Relaxed crystal structures

CrNb3O6 (P1), relaxed in r2SCAN+U:
{"group": "P1", "cell": {"a": 5.179, "b": 5.238, "c": 5.295, "alpha": 88.06, "beta": 64.22, "gamma": 61.33}, "sites": [["Cr", "1a", 0, 0, 0], ["Nb", "1a", 0.6233, 0.2223, 0.5829], ["Nb", "1a", 0.6261, 0.6558, 0.0905], ["Nb", "1a", 0.9488, 0.4871, 0.5243], ["O", "1a", 0.1345, 0.2915, 0.8258], ["O", "1a", 0.1411, 0.0459, 0.2945], ["O", "1a", 0.426, 0.6485, 0.8108], ["O", "1a", 0.4768, 0.3721, 0.2682], ["O", "1a", 0.7943, 0.8128, 0.2924], ["O", "1a", 0.7945, 0.9076, 0.7997]]}

Nb3MoO6 (P1), relaxed in r2SCAN+U:
{"group": "P1", "cell": {"a": 4.793, "b": 5.105, "c": 5.887, "alpha": 70.66, "beta": 67.44, "gamma": 62.89}, "sites": [["Nb", "1a", 0, 0, 0], ["Nb", "1a", 0.1563, 0.2417, 0.4466], ["Nb", "1a", 0.6435, 0.7489, 0.9449], ["Mo", "1a", 0.4873, 0.5116, 0.4945], ["O", "1a", 0.0681, 0.8383, 0.6912], ["O", "1a", 0.2305, 0.6168, 0.2236], ["O", "1a", 0.4048, 0.1193, 0.7257], ["O", "1a", 0.5555, 0.9224, 0.2567], ["O", "1a", 0.7652, 0.4214, 0.7467], ["O", "1a", 0.8871, 0.3257, 0.1923]]}
